Relaxed structures from a DFT study of a C dangling bond (backed by three Si) near the interface of nitrided SiO2 on 4H-SiC(11-20)

They can include metastable forms and reference structures, such as a clean host or a free molecule. Learned potentials proposed many of the starting structures, and made any amorphous part.

A periodic cell (C136H7N24O120Si214, charge +1), relaxed in HSE06:
501
Lattice="10.6618 10.0772 0 -10.6618 10.0772 0 0.2082 1.0451 27.3764" pbc="T T T"
Si -8.03 10.245 0.614
Si 2.631 10.246 0.615
C -7.94 12.207 0.582
C 2.722 12.206 0.582
Si 0.949 2.881 0.654
Si -0.711 5.387 0.693
Si -4.464 7.815 0.727
Si 6.198 7.815 0.728
C -4.361 9.689 0.719
C 6.301 9.689 0.719
Si -2.65 10.48 0.74
Si 8.012 10.48 0.74
Si 0.949 12.958 0.655
Si -0.711 15.464 0.693
Si 4.59 5.282 0.798
Si 0.937 7.842 0.786
Si -4.4 12.929 0.802
Si 6.262 12.929 0.801
Si 4.589 15.36 0.797
Si 0.938 17.919 0.787
N -4.452 4.602 0.918
N 0.872 4.641 0.87
N -6.033 7.033 0.928
N 4.629 7.033 0.929
N -0.647 7.134 0.919
N -9.656 9.603 0.872
N 1.006 9.603 0.872
N -2.816 12.226 0.932
N 7.845 12.226 0.932
N -4.452 14.679 0.918
N 0.873 14.719 0.871
N -0.647 17.211 0.919
C 0.038 2.126 2.147
C -1.729 4.666 2.135
C -7.044 9.656 2.141
C 3.618 9.656 2.142
C 0.038 12.204 2.147
C -1.729 14.744 2.135
Si 0.074 0.237 2.184
Si -1.753 2.776 2.188
C 3.58 4.639 2.235
Si -3.498 5.282 2.211
Si 1.817 5.271 2.215
C -3.454 7.169 2.166
C 1.877 7.152 2.233
C 7.208 7.169 2.166
Si -7.014 7.75 2.221
Si 3.648 7.75 2.221
Si -1.68 7.797 2.192
C -1.7 9.699 2.168
C 8.962 9.699 2.168
Si -5.288 10.339 2.212
Si 0.074 10.315 2.184
Si 5.374 10.339 2.213
Si -7.083 12.819 2.214
Si 3.579 12.819 2.214
Si -1.753 12.853 2.189
C 3.58 14.716 2.235
Si 1.817 15.349 2.215
Si -3.498 15.36 2.211
C 1.877 17.229 2.233
Si -1.68 17.874 2.193
C -5.319 12.221 2.262
C 5.342 12.221 2.262
Si 0.916 2.75 3.729
Si -0.841 5.282 3.731
Si -4.362 7.796 3.739
Si 6.3 7.796 3.739
C -4.376 9.689 3.738
C 6.286 9.689 3.739
Si -7.944 10.294 3.717
Si -2.594 10.324 3.74
Si 2.717 10.294 3.718
Si 8.068 10.324 3.74
C -7.972 12.192 3.737
C 2.69 12.192 3.738
Si 0.915 12.828 3.73
Si -0.841 15.359 3.731
C 0.933 4.643 3.758
C -4.379 4.659 3.77
Si 4.494 5.272 3.769
C -6.142 7.173 3.777
C -0.829 7.182 3.76
C 4.52 7.173 3.777
Si 0.958 7.792 3.76
C -9.724 9.685 3.751
C 0.938 9.685 3.752
C -2.601 12.226 3.761
C 8.061 12.226 3.761
Si -4.392 12.842 3.771
Si 6.27 12.843 3.771
C -4.378 14.736 3.77
C 0.933 14.72 3.758
Si 4.494 15.35 3.769
C -0.829 17.259 3.76
Si 0.958 17.869 3.761
Si 0.059 0.238 5.287
C 0.047 2.132 5.282
Si -1.724 2.761 5.293
C -1.724 4.65 5.278
C 3.603 4.638 5.296
Si -3.497 5.283 5.293
Si 1.826 5.271 5.287
C -3.485 7.176 5.282
C 1.843 7.169 5.294
C 7.177 7.176 5.282
Si -7.041 7.795 5.294
Si -1.712 7.799 5.288
Si 3.62 7.794 5.294
C -7.048 9.685 5.27
C -1.718 9.688 5.283
C 3.614 9.684 5.273
C 8.944 9.688 5.283
Si -5.269 10.315 5.275
Si 0.057 10.316 5.286
Si 5.393 10.316 5.275
C -5.283 12.21 5.295
C 0.047 12.209 5.283
C 5.378 12.21 5.295
Si -7.064 12.826 5.278
Si -1.725 12.838 5.294
Si 3.598 12.827 5.277
C -1.724 14.727 5.279
C 3.603 14.716 5.297
Si 1.826 15.349 5.288
Si -3.497 15.359 5.294
C 1.843 17.246 5.294
Si -1.711 17.876 5.289
Si 0.939 2.755 6.816
C -4.389 4.649 6.829
C 0.941 4.644 6.825
Si -0.831 5.279 6.815
Si 4.497 5.274 6.824
C -6.156 7.172 6.832
C -0.823 7.173 6.823
C 4.506 7.171 6.831
Si -4.381 7.798 6.812
Si 0.951 7.795 6.819
Si 6.281 7.798 6.811
C -9.715 9.684 6.83
C -4.385 9.686 6.815
C 0.947 9.684 6.831
C 6.277 9.686 6.815
Si -7.941 10.315 6.813
Si -2.61 10.319 6.817
Si 2.718 10.318 6.811
Si 8.054 10.32 6.816
C -7.948 12.208 6.823
C -2.616 12.213 6.832
C 2.714 12.209 6.824
C 8.046 12.213 6.831
Si -4.393 12.836 6.823
Si 0.938 12.834 6.816
Si 6.27 12.839 6.821
C -4.388 14.726 6.829
C 0.941 14.722 6.826
Si -0.831 15.357 6.815
Si 4.497 15.354 6.824
C -0.824 17.25 6.823
Si 0.952 17.873 6.821
C -3.488 7.175 8.345
C 7.174 7.173 8.344
Si -1.714 7.796 8.35
Si -5.275 10.319 8.345
Si 5.389 10.322 8.341
C 0.05 2.131 8.357
Si -1.724 2.758 8.362
C -1.723 4.646 8.355
C 3.606 4.645 8.36
Si -3.496 5.283 8.354
Si 1.83 5.275 8.353
C 1.842 7.171 8.352
Si -7.045 7.798 8.361
Si 3.615 7.793 8.357
C -7.053 9.688 8.358
C -1.718 9.686 8.357
C 3.613 9.685 8.361
C 8.946 9.686 8.356
Si 0.054 10.317 8.364
C -5.283 12.213 8.354
C 0.05 12.209 8.358
C 5.379 12.214 8.354
Si -7.059 12.833 8.36
Si -1.727 12.834 8.364
Si 3.604 12.839 8.358
C -1.723 14.723 8.356
C 3.606 14.725 8.361
Si -3.496 15.356 8.354
Si 1.83 15.355 8.354
C 1.842 17.249 8.352
Si -1.712 17.873 8.35
Si 0.059 20.393 8.367
Si 0.932 2.751 9.893
C 0.938 4.641 9.889
C -4.388 4.652 9.892
Si -0.837 5.274 9.89
Si 4.501 5.273 9.884
C -6.148 7.178 9.899
C -0.818 7.17 9.882
C 4.516 7.173 9.895
Si -4.373 7.801 9.875
Si 0.957 7.791 9.878
Si 6.292 7.797 9.873
C -9.715 9.682 9.919
C -4.383 9.688 9.875
C 0.947 9.684 9.919
C 6.283 9.687 9.871
Si -7.937 10.314 9.902
Si -2.608 10.319 9.89
Si 2.71 10.326 9.885
Si 8.061 10.321 9.888
C -7.951 12.21 9.909
C -2.619 12.212 9.905
C 2.711 12.213 9.909
C 8.043 12.212 9.905
Si -4.396 12.837 9.883
Si 0.929 12.834 9.894
Si 6.269 12.844 9.877
C -4.388 14.726 9.892
C 0.939 14.72 9.891
Si -0.837 15.351 9.891
Si 4.5 15.361 9.887
C -0.819 17.246 9.882
Si 0.959 17.87 9.882
C 0.042 2.126 11.43
Si -1.738 2.748 11.448
C -1.738 4.641 11.435
C 3.618 4.654 11.422
Si -3.508 5.29 11.423
Si 1.831 5.26 11.414
C -3.479 7.183 11.403
C 1.856 7.171 11.403
C 7.184 7.179 11.401
Si -7.027 7.799 11.439
Si -1.695 7.798 11.411
Si 3.634 7.779 11.428
C -7.048 9.695 11.447
C -1.721 9.69 11.434
C 3.638 9.679 11.432
C 8.94 9.688 11.431
Si -5.261 10.322 11.404
Si 5.413 10.333 11.392
C -5.28 12.224 11.414
C 0.042 12.205 11.432
C 5.383 12.228 11.413
Si -7.07 12.834 11.448
Si 3.597 12.851 11.439
C -1.737 14.717 11.437
C 3.62 14.736 11.425
Si 1.833 15.347 11.417
Si -3.509 15.357 11.424
C 1.854 17.251 11.403
Si -1.689 17.872 11.413
Si 0.046 10.312 11.46
Si -1.745 12.823 11.453
Si 0.063 20.385 11.47
Si -0.82 5.282 12.943
C -0.768 7.17 12.939
Si 0.995 7.781 12.948
C -4.364 9.692 12.942
C 6.304 9.684 12.926
Si 2.663 10.369 12.942
Si -0.818 15.36 12.946
C -0.766 17.247 12.941
Si 0.889 2.714 12.994
C 0.927 4.619 12.957
Si 4.48 5.263 12.979
C -6.103 7.172 13.003
C 4.569 7.166 12.991
Si -4.337 7.798 12.959
Si 6.341 7.785 12.957
Si -7.951 10.335 12.992
Si -2.589 10.299 13
Si 8.101 10.306 13.002
C -7.996 12.221 13.03
C -2.642 12.204 13.03
C 2.668 12.228 13.029
C 8.022 12.205 13.028
Si -4.413 12.842 12.966
Si 0.879 12.804 12.998
Si 6.261 12.865 12.952
C -4.394 14.738 13.003
C 0.931 14.702 12.962
C 6.268 14.744 13.002
Si 4.482 15.37 12.982
Si 1.003 17.866 12.956
C 0.947 9.672 13.07
C 0.954 19.755 13.07
N 2.013 7.091 14.214
C 3.791 9.595 14.184
N -5.44 12.217 14.239
N 5.231 12.234 14.235
N 2.02 17.182 14.215
N -0.088 2.003 14.306
N 3.488 4.625 14.294
N -3.328 7.138 14.251
N -1.644 9.578 14.331
N 9.018 9.579 14.335
N -0.089 12.081 14.307
N 3.489 14.7 14.292
N -3.329 17.216 14.255
Si 1.872 5.351 14.388
Si -1.72 7.816 14.416
Si -5.311 10.455 14.36
Si 5.417 10.511 14.354
Si 1.881 15.453 14.392
Si -1.714 17.892 14.416
Si -1.664 2.771 14.523
C -1.661 4.671 14.531
Si -3.416 5.385 14.451
Si 3.581 7.75 14.464
Si -7.07 7.823 14.464
C -7.009 9.687 14.467
Si -1.671 12.845 14.523
Si -7.018 12.945 14.46
Si 3.643 12.961 14.462
C -1.662 14.748 14.534
Si -3.415 15.457 14.451
Si -0.067 10.334 14.564
Si -0.053 20.409 14.562
H -7.516 10.041 15.373
O -4.315 10.12 15.573
O 6.328 10.1 15.589
O 0.916 5.155 15.705
O -1.01 7.114 15.72
O 0.918 15.237 15.706
O -1.014 17.19 15.725
O -4.199 4.94 15.79
H -2.243 12.349 15.791
H 8.417 12.351 15.787
O -4.211 15.028 15.787
Si -0.682 5.507 15.903
O -6.493 7.32 15.892
O 4.148 7.388 15.918
Si -0.678 15.583 15.905
O -7.51 12.612 15.989
O 3.168 12.579 15.982
O 0.454 9.906 16.072
O 0.443 19.989 16.08
O 4.149 4.696 17.106
O 4.159 14.743 17.096
Si -4.285 10.021 17.157
Si 6.389 10.023 17.18
Si -4.931 15.136 17.211
Si 5.734 15.131 17.21
O -1.116 5.078 17.396
Si -6.041 7.598 17.416
Si 4.627 7.614 17.45
Si -7.328 13.411 17.408
Si 3.345 13.386 17.403
O -1.113 15.152 17.398
O -5.547 9.123 17.598
O 5.124 9.137 17.633
O -2.915 9.34 17.6
O 7.757 9.335 17.602
O -4.839 6.567 17.746
O 5.829 6.579 17.737
Si 0.532 9.971 17.713
O 6.419 11.507 17.749
Si 0.534 20.057 17.718
O -4.272 11.498 17.754
O 0.41 1.45 18.125
O 1.901 3.582 18.075
O 0.415 11.516 18.124
O 1.912 13.638 18.066
O -4.258 14.087 18.223
O 6.408 14.086 18.23
O -8.716 9.426 18.273
O 1.94 9.407 18.27
O 3.412 17.41 18.448
O 3.425 7.334 18.479
O -0.603 9.161 18.546
O -6.44 12.605 18.501
O 4.234 12.577 18.493
O -0.594 19.241 18.556
Si -4.833 12.655 18.701
Si 5.839 12.654 18.702
Si 0.943 2.674 19.014
Si -0.793 5.033 18.979
Si -2.148 9.292 19.012
Si 8.523 9.286 19.02
Si 0.951 12.74 19.011
Si -0.785 15.104 18.98
O 0.432 6.041 19.323
Si -7.922 8.497 19.343
O 0.44 16.111 19.323
O -0.354 3.543 19.414
Si 2.731 8.5 19.358
O -0.342 13.613 19.412
O -2.769 8.031 19.8
O -2.766 18.099 19.797
O -2.051 5.503 19.889
O -2.403 10.598 19.942
O 8.258 10.59 19.949
O -2.043 15.572 19.892
O -6.715 9.288 20.061
O 3.927 9.308 20.073
O -4.347 12.423 20.203
O 6.316 12.415 20.205
O -8.869 12.267 20.292
O 1.804 12.257 20.289
O 1.777 7.896 20.514
O 1.786 17.972 20.501
Si 0.66 16.853 20.749
Si 0.651 6.775 20.753
Si -2.236 6.865 20.767
Si -2.228 16.936 20.767
Si -3.46 11.299 20.958
Si 7.201 11.292 20.964
O -0.769 7.392 21.236
O -0.762 17.47 21.229
O -4.528 10.17 21.442
O 6.132 10.165 21.445
Si -6.106 9.783 21.468
Si 4.552 9.788 21.48
O -6.932 11.117 21.807
O 3.735 11.125 21.832
Si -8.318 11.921 21.756
Si 2.346 11.923 21.759
O 1.024 5.701 21.907
O 1.03 15.783 21.908
O -3.206 6.621 22.023
O -3.198 16.698 22.024
O -2.616 12.058 22.113
O 8.042 12.054 22.119
O -6.35 8.604 22.543
O 4.309 8.601 22.545
O -9.485 11.058 22.483
O 1.176 11.059 22.482
O -7.995 13.24 22.64
O 2.658 13.248 22.639
O -0.989 4.118 22.665
O -0.984 14.199 22.664
O -3.662 14.306 22.949
O 6.995 14.305 22.948
Si -2.348 3.283 23.047
Si -2.343 13.361 23.044
Si 0.177 5.152 23.178
Si 0.18 15.234 23.177
Si -3.825 5.806 23.293
Si -3.821 15.884 23.294
O -5.358 6.322 23.555
O 5.307 6.322 23.554
Si -5.724 7.897 23.847
Si 4.939 7.895 23.849
O -0.475 6.363 23.994
O -0.475 16.446 23.991
O -4.271 8.538 24.074
O 6.391 8.539 24.074
Si -9.643 10.852 24.078
Si 1.021 10.853 24.078
Si 2.324 3.392 24.204
O 1.208 4.538 24.246
Si 2.322 13.474 24.204
O 1.208 14.622 24.25
O -0.527 10.733 24.45
O 10.132 10.738 24.447
O -8.768 9.593 24.541
O 1.901 9.596 24.538
O -2.092 12.86 24.568
O 8.563 12.862 24.572
O -2.968 5.994 24.663
O -2.966 16.074 24.665
O -9.008 12.139 24.825
O 1.652 12.142 24.824
O -3.1 10.521 25.032
O 7.559 10.522 25.034
Si -1.563 6.663 25.126
O -6.664 8.236 25.133
O 4 8.234 25.136
O -1.777 8.26 25.064
O -7.062 13.826 25.11
O 3.6 13.826 25.109
Si -1.562 16.743 25.126
O -1.777 18.34 25.065
Si -3.231 8.934 25.213
Si 7.43 8.935 25.214
Si -1.772 11.414 25.203
Si 8.887 11.416 25.204
Si -7.82 9.179 25.778
Si 2.844 9.179 25.779
O -1.128 6.13 26.593
O -3.754 8.404 26.639
O 6.906 8.404 26.64
O -7.277 10.492 26.629
O 3.386 10.492 26.631
Si -6.618 14.071 26.638
Si 4.043 14.071 26.638
O -1.125 16.209 26.592
H 0.417 3.617 26.796
O 1.887 8.375 26.807
O -1.502 11.41 26.789
O 9.16 11.409 26.79
H 0.417 13.694 26.796
O 1.888 18.451 26.809
O 4.114 5.618 26.868
O -5.069 13.551 26.852
O 5.592 13.55 26.852
O 4.114 15.695 26.868
H -4.691 11.079 27.204
H 5.971 11.079 27.204

A periodic cell (C136H7N24O120Si214, net moment 1 μB), relaxed in HSE06:
501
Lattice="10.6618 10.0772 0 -10.6618 10.0772 0 0.2082 1.0451 27.3764" pbc="T T T"
Si -8.03 10.246 0.616
Si 2.632 10.246 0.616
C -7.94 12.207 0.582
C 2.722 12.207 0.582
Si 0.948 2.881 0.657
Si -0.711 5.387 0.695
Si -4.464 7.815 0.729
Si 6.198 7.815 0.729
C -4.361 9.689 0.719
C 6.301 9.689 0.719
Si -2.65 10.481 0.742
Si 8.012 10.481 0.742
Si 0.948 12.959 0.657
Si -0.711 15.464 0.695
Si 4.59 5.282 0.799
Si 0.938 7.842 0.788
Si -4.4 12.929 0.803
Si 6.261 12.929 0.803
Si 4.59 15.36 0.799
Si 0.938 17.919 0.788
N -4.452 4.602 0.918
N 0.873 4.642 0.87
N -6.033 7.033 0.927
N 4.629 7.033 0.927
N -0.647 7.134 0.918
N -9.656 9.603 0.871
N 1.006 9.603 0.871
N -2.816 12.227 0.931
N 7.845 12.227 0.931
N -4.452 14.679 0.918
N 0.873 14.719 0.87
N -0.647 17.212 0.918
C 0.038 2.126 2.147
C -1.729 4.667 2.135
C -7.044 9.656 2.14
C 3.618 9.656 2.14
C 0.038 12.204 2.147
C -1.729 14.744 2.135
Si 0.074 0.237 2.186
Si -1.753 2.776 2.19
C 3.58 4.639 2.235
Si -3.498 5.282 2.213
Si 1.817 5.271 2.217
C -3.454 7.169 2.165
C 1.878 7.152 2.232
C 7.208 7.169 2.166
Si -7.013 7.75 2.222
Si 3.648 7.75 2.222
Si -1.679 7.797 2.194
C -1.7 9.699 2.167
C 8.962 9.699 2.168
Si -5.287 10.339 2.214
Si 0.074 10.314 2.185
Si 5.374 10.339 2.214
Si -7.083 12.819 2.216
Si 3.579 12.819 2.216
Si -1.753 12.853 2.19
C 3.58 14.716 2.235
Si 1.817 15.348 2.217
Si -3.498 15.359 2.213
C 1.878 17.229 2.232
Si -1.679 17.874 2.194
C -5.319 12.221 2.262
C 5.342 12.221 2.261
Si 0.916 2.75 3.732
Si -0.841 5.282 3.733
Si -4.362 7.796 3.741
Si 6.3 7.796 3.741
C -4.376 9.689 3.738
C 6.286 9.689 3.738
Si -7.944 10.294 3.72
Si -2.594 10.324 3.742
Si 2.718 10.294 3.719
Si 8.068 10.324 3.742
C -7.972 12.192 3.737
C 2.69 12.192 3.737
Si 0.915 12.827 3.732
Si -0.841 15.359 3.733
C 0.933 4.643 3.758
C -4.378 4.659 3.77
Si 4.494 5.273 3.772
C -6.142 7.173 3.777
C -0.829 7.182 3.759
C 4.52 7.173 3.777
Si 0.958 7.792 3.762
C -9.724 9.685 3.751
C 0.938 9.685 3.75
C -2.601 12.226 3.761
C 8.061 12.226 3.761
Si -4.392 12.843 3.773
Si 6.27 12.843 3.773
C -4.378 14.736 3.77
C 0.933 14.72 3.758
Si 4.494 15.35 3.772
C -0.829 17.259 3.759
Si 0.958 17.869 3.763
Si 0.059 0.238 5.289
C 0.047 2.132 5.282
Si -1.725 2.76 5.296
C -1.724 4.65 5.278
C 3.603 4.639 5.296
Si -3.497 5.282 5.296
Si 1.826 5.272 5.29
C -3.484 7.176 5.281
C 1.844 7.169 5.293
C 7.178 7.176 5.282
Si -7.041 7.795 5.297
Si -1.711 7.799 5.291
Si 3.621 7.795 5.296
C -7.048 9.684 5.27
C -1.717 9.688 5.282
C 3.614 9.684 5.268
C 8.945 9.688 5.282
Si -5.269 10.315 5.278
Si 0.058 10.315 5.288
Si 5.393 10.315 5.277
C -5.283 12.21 5.295
C 0.047 12.209 5.282
C 5.378 12.21 5.295
Si -7.064 12.826 5.281
Si -1.725 12.838 5.295
Si 3.598 12.826 5.28
C -1.724 14.727 5.278
C 3.603 14.716 5.296
Si 1.826 15.349 5.291
Si -3.497 15.359 5.296
C 1.843 17.246 5.293
Si -1.711 17.876 5.291
Si 0.939 2.755 6.819
C -4.388 4.649 6.829
C 0.941 4.644 6.825
Si -0.831 5.279 6.818
Si 4.497 5.275 6.828
C -6.156 7.172 6.831
C -0.823 7.173 6.823
C 4.506 7.171 6.831
Si -4.381 7.798 6.815
Si 0.951 7.795 6.823
Si 6.281 7.798 6.815
C -9.715 9.684 6.829
C -4.385 9.686 6.814
C 0.947 9.684 6.828
C 6.277 9.686 6.814
Si -7.941 10.315 6.816
Si -2.609 10.319 6.819
Si 2.721 10.316 6.813
Si 8.054 10.319 6.82
C -7.948 12.208 6.823
C -2.616 12.213 6.83
C 2.714 12.208 6.822
C 8.046 12.213 6.831
Si -4.393 12.837 6.826
Si 0.939 12.833 6.819
Si 6.269 12.837 6.826
C -4.388 14.726 6.829
C 0.941 14.721 6.825
Si -0.832 15.356 6.818
Si 4.497 15.353 6.827
C -0.824 17.25 6.823
Si 0.951 17.872 6.823
C -3.488 7.173 8.344
C 7.174 7.174 8.345
Si -5.275 10.319 8.347
Si 5.387 10.319 8.347
C 0.05 2.131 8.356
Si -1.726 2.757 8.366
C -1.723 4.645 8.355
C 3.606 4.646 8.36
Si -3.497 5.281 8.358
Si 1.831 5.276 8.357
C 1.842 7.171 8.351
Si -7.046 7.797 8.363
Si -1.713 7.796 8.352
Si 3.616 7.797 8.362
C -7.051 9.687 8.356
C -1.718 9.685 8.355
C 3.611 9.687 8.352
C 8.945 9.685 8.356
Si 0.057 10.316 8.368
C -5.283 12.213 8.353
C 0.05 12.208 8.356
C 5.378 12.213 8.354
Si -7.058 12.834 8.363
Si -1.726 12.834 8.366
Si 3.603 12.835 8.362
C -1.723 14.723 8.355
C 3.606 14.724 8.36
Si -3.497 15.358 8.358
Si 1.831 15.354 8.357
C 1.842 17.248 8.351
Si -1.714 17.873 8.353
Si 0.058 20.393 8.369
Si 0.932 2.752 9.896
C 0.939 4.641 9.89
C -4.388 4.65 9.892
Si -0.837 5.273 9.892
Si 4.5 5.279 9.89
C -6.148 7.177 9.898
C -0.819 7.169 9.881
C 4.513 7.176 9.898
Si -4.373 7.8 9.877
Si 0.958 7.793 9.883
Si 6.288 7.8 9.878
C -9.713 9.682 9.917
C -4.382 9.687 9.874
C 0.947 9.683 9.916
C 6.28 9.688 9.875
Si -7.938 10.314 9.902
Si -2.606 10.318 9.892
Si 2.722 10.316 9.894
Si 8.057 10.318 9.892
C -7.951 12.21 9.907
C -2.62 12.211 9.904
C 2.711 12.211 9.906
C 8.042 12.211 9.904
Si -4.396 12.839 9.884
Si 0.932 12.83 9.896
Si 6.266 12.839 9.884
C -4.388 14.727 9.892
C 0.938 14.718 9.89
Si -0.837 15.351 9.893
Si 4.5 15.357 9.89
C -0.819 17.246 9.881
Si 0.958 17.87 9.883
C 0.041 2.126 11.429
C -1.738 4.639 11.435
C 3.619 4.654 11.423
Si -3.51 5.286 11.427
Si 1.834 5.266 11.418
C -3.48 7.181 11.402
C 1.854 7.173 11.403
C 7.181 7.181 11.404
Si -7.028 7.797 11.44
Si -1.694 7.798 11.412
Si 3.634 7.797 11.44
C -7.048 9.694 11.445
C -1.72 9.69 11.43
C 3.614 9.694 11.432
C 8.945 9.69 11.429
Si -5.262 10.322 11.404
Si 5.4 10.323 11.405
C -5.281 12.223 11.412
C 0.041 12.204 11.43
C 5.381 12.224 11.413
Si -7.069 12.839 11.447
Si 3.593 12.841 11.447
C -1.738 14.716 11.435
C 3.619 14.732 11.424
Si 1.834 15.343 11.418
Si -3.51 15.362 11.428
C 1.854 17.25 11.402
Si -1.694 17.875 11.413
Si -1.741 2.745 11.452
Si 0.055 10.308 11.467
Si -1.742 12.822 11.452
Si 0.059 20.384 11.467
Si -0.817 5.282 12.942
C -0.768 7.169 12.938
C -4.364 9.691 12.941
C 6.306 9.694 12.939
Si -0.817 15.36 12.943
C -0.767 17.246 12.939
Si 0.889 2.717 12.994
C 0.93 4.621 12.959
Si 4.481 5.284 12.981
C -6.103 7.17 13.002
C 4.558 7.165 13.003
Si -4.338 7.796 12.958
Si 0.999 7.787 12.954
Si 6.323 7.797 12.961
Si -7.953 10.336 12.99
Si -2.587 10.297 12.997
Si 2.697 10.343 12.979
Si 8.081 10.299 12.996
C -7.997 12.22 13.025
C -2.642 12.202 13.027
C 2.665 12.223 13.026
C 8.02 12.204 13.026
Si -4.411 12.845 12.965
Si 0.888 12.797 12.996
Si 6.252 12.85 12.963
C -4.395 14.735 13.003
C 0.93 14.7 12.96
C 6.267 14.738 13.002
Si 4.481 15.365 12.983
Si 1 17.865 12.955
C 0.95 9.676 13.066
C 0.954 19.753 13.067
N 2.013 7.099 14.217
N -5.441 12.217 14.236
N 5.225 12.225 14.239
N 2.019 17.18 14.214
N -0.088 2.002 14.304
N 3.488 4.623 14.291
N -3.33 7.137 14.25
N -1.647 9.577 14.33
C 3.72 9.642 14.336
N 9.017 9.577 14.33
N -0.089 12.08 14.304
N 3.489 14.7 14.291
N -3.33 17.214 14.252
Si -3.416 5.382 14.447
Si 1.88 5.367 14.388
Si -1.72 7.816 14.412
Si -5.313 10.456 14.356
Si 5.364 10.473 14.362
Si 1.883 15.448 14.388
Si -3.417 15.459 14.447
Si -1.72 17.892 14.412
Si -1.667 2.767 14.517
C -1.661 4.669 14.529
Si -7.072 7.821 14.461
Si 3.581 7.809 14.471
C -7.01 9.687 14.463
Si -1.668 12.843 14.518
Si -7.019 12.95 14.453
Si 3.641 12.948 14.457
C -1.662 14.746 14.53
Si -0.06 10.33 14.555
Si -0.061 20.407 14.553
H -7.518 10.042 15.368
O -4.322 10.12 15.575
O 6.344 10.124 15.582
O 0.917 5.156 15.704
O -1.015 7.112 15.721
O 0.918 15.239 15.704
O -1.015 17.19 15.722
O -4.196 4.945 15.792
H -2.244 12.351 15.786
H 8.419 12.351 15.786
O -4.201 15.023 15.791
Si -0.679 5.506 15.896
O -6.495 7.326 15.895
O 4.157 7.331 15.906
Si -0.679 15.584 15.896
O -7.512 12.604 15.983
O 3.153 12.602 15.984
O 0.433 9.909 16.076
O 0.439 19.991 16.077
O 4.154 4.684 17.105
O 4.157 14.758 17.105
Si -4.284 10.018 17.157
Si 6.379 10.02 17.164
Si -4.929 15.134 17.208
Si 5.735 15.133 17.209
O -1.112 5.078 17.394
Si -6.039 7.597 17.416
Si 4.622 7.601 17.426
Si -7.326 13.403 17.398
Si 3.339 13.399 17.399
O -1.111 15.155 17.394
O -5.545 9.122 17.607
O 5.122 9.123 17.616
O -2.915 9.334 17.599
O 7.751 9.337 17.602
O -4.836 6.569 17.749
O 5.825 6.57 17.749
Si 0.531 9.977 17.708
Si 0.528 20.056 17.711
O -4.262 11.492 17.764
O 6.405 11.493 17.77
O 0.41 1.447 18.129
O 1.906 3.577 18.074
O 0.414 11.523 18.126
O 1.909 13.654 18.075
O -4.258 14.082 18.224
O 6.407 14.083 18.227
O -8.723 9.421 18.27
O 1.936 9.415 18.275
O 3.421 7.333 18.467
O -6.441 12.591 18.493
O 4.224 12.592 18.497
O 3.417 17.411 18.454
O -0.601 9.169 18.554
O -0.599 19.244 18.557
Si -4.835 12.652 18.698
Si 5.83 12.654 18.702
Si 0.946 2.673 19.01
Si -0.789 5.033 18.974
Si -2.147 9.294 19.011
Si 8.516 9.294 19.014
Si 0.949 12.748 19.009
Si -0.787 15.108 18.974
O 0.436 6.04 19.323
Si -7.925 8.498 19.34
Si 2.735 8.499 19.346
O 0.438 16.115 19.321
O -0.348 3.544 19.416
O -0.346 13.619 19.415
O -2.766 8.035 19.805
O -2.766 18.11 19.805
O -2.045 5.504 19.889
O -2.408 10.599 19.943
O 8.255 10.598 19.948
O -2.043 15.579 19.889
O -6.726 9.299 20.063
O 3.932 9.304 20.067
O -4.357 12.423 20.205
O 6.308 12.425 20.21
O -8.867 12.267 20.292
O 1.797 12.265 20.292
O 1.786 7.895 20.511
O 1.786 17.973 20.503
Si 0.658 6.777 20.749
Si 0.659 16.854 20.747
Si -2.229 6.866 20.765
Si -2.227 16.942 20.765
Si -3.466 11.3 20.955
Si 7.197 11.3 20.959
O -0.762 7.392 21.236
O -0.761 17.47 21.233
O -4.532 10.171 21.445
O 6.13 10.171 21.447
Si -6.11 9.785 21.468
Si 4.551 9.788 21.472
O -6.934 11.117 21.821
O 3.73 11.121 21.828
Si -8.319 11.923 21.756
Si 2.343 11.924 21.757
O 1.028 5.704 21.908
O 1.03 15.783 21.907
O -3.198 6.622 22.024
O -3.196 16.699 22.025
O -2.621 12.059 22.112
O 8.041 12.057 22.117
O -6.351 8.602 22.541
O 4.311 8.603 22.543
O -9.488 11.062 22.484
O 1.173 11.063 22.484
O -7.998 13.242 22.642
O 2.661 13.245 22.641
O -0.987 4.121 22.667
O -0.987 14.199 22.664
Si -2.347 3.284 23.045
Si -2.346 13.362 23.043
O -3.664 14.308 22.95
O 6.997 14.307 22.951
Si 0.179 5.156 23.176
Si 0.179 15.234 23.175
Si -3.821 5.809 23.292
Si -3.82 15.886 23.292
O -5.355 6.324 23.554
O 5.308 6.324 23.554
Si -5.723 7.898 23.845
Si 4.939 7.898 23.846
O -0.474 6.367 23.994
O -0.474 16.445 23.992
O -4.271 8.54 24.074
O 6.391 8.539 24.075
Si -9.643 10.854 24.079
Si 1.02 10.854 24.079
Si 2.323 3.395 24.205
O 1.208 4.542 24.248
Si 2.322 13.473 24.205
O 1.207 14.621 24.248
O 10.133 10.737 24.45
O -8.765 9.596 24.539
O 1.898 9.597 24.539
O -0.529 10.736 24.45
O -2.095 12.861 24.567
O 8.565 12.862 24.57
O -2.966 5.997 24.664
O -2.966 16.074 24.665
O -9.01 12.142 24.826
O 1.651 12.143 24.826
O -3.102 10.522 25.032
O 7.56 10.522 25.033
Si -1.562 6.665 25.127
O -6.664 8.237 25.131
O 3.999 8.237 25.133
O -1.777 8.262 25.064
O -7.063 13.827 25.111
O 3.598 13.828 25.11
Si -1.561 16.742 25.127
O -1.777 18.34 25.064
Si -3.232 8.935 25.214
Si 7.431 8.935 25.215
Si -1.774 11.416 25.203
Si 8.887 11.417 25.204
Si -7.819 9.181 25.779
Si 2.843 9.181 25.779
O -1.126 6.132 26.593
O -3.755 8.405 26.639
O 6.907 8.405 26.64
O -7.277 10.493 26.629
O 3.386 10.494 26.629
Si -6.619 14.071 26.64
Si 4.043 14.071 26.64
O -1.125 16.209 26.592
H 0.418 3.619 26.796
O 1.887 8.376 26.807
O -1.503 11.411 26.789
O 9.159 11.41 26.79
H 0.418 13.696 26.796
O 1.887 18.453 26.807
O 4.115 5.619 26.868
O -5.07 13.551 26.852
O 5.592 13.551 26.852
O 4.114 15.696 26.868
H -4.691 11.079 27.205
H 5.971 11.079 27.205
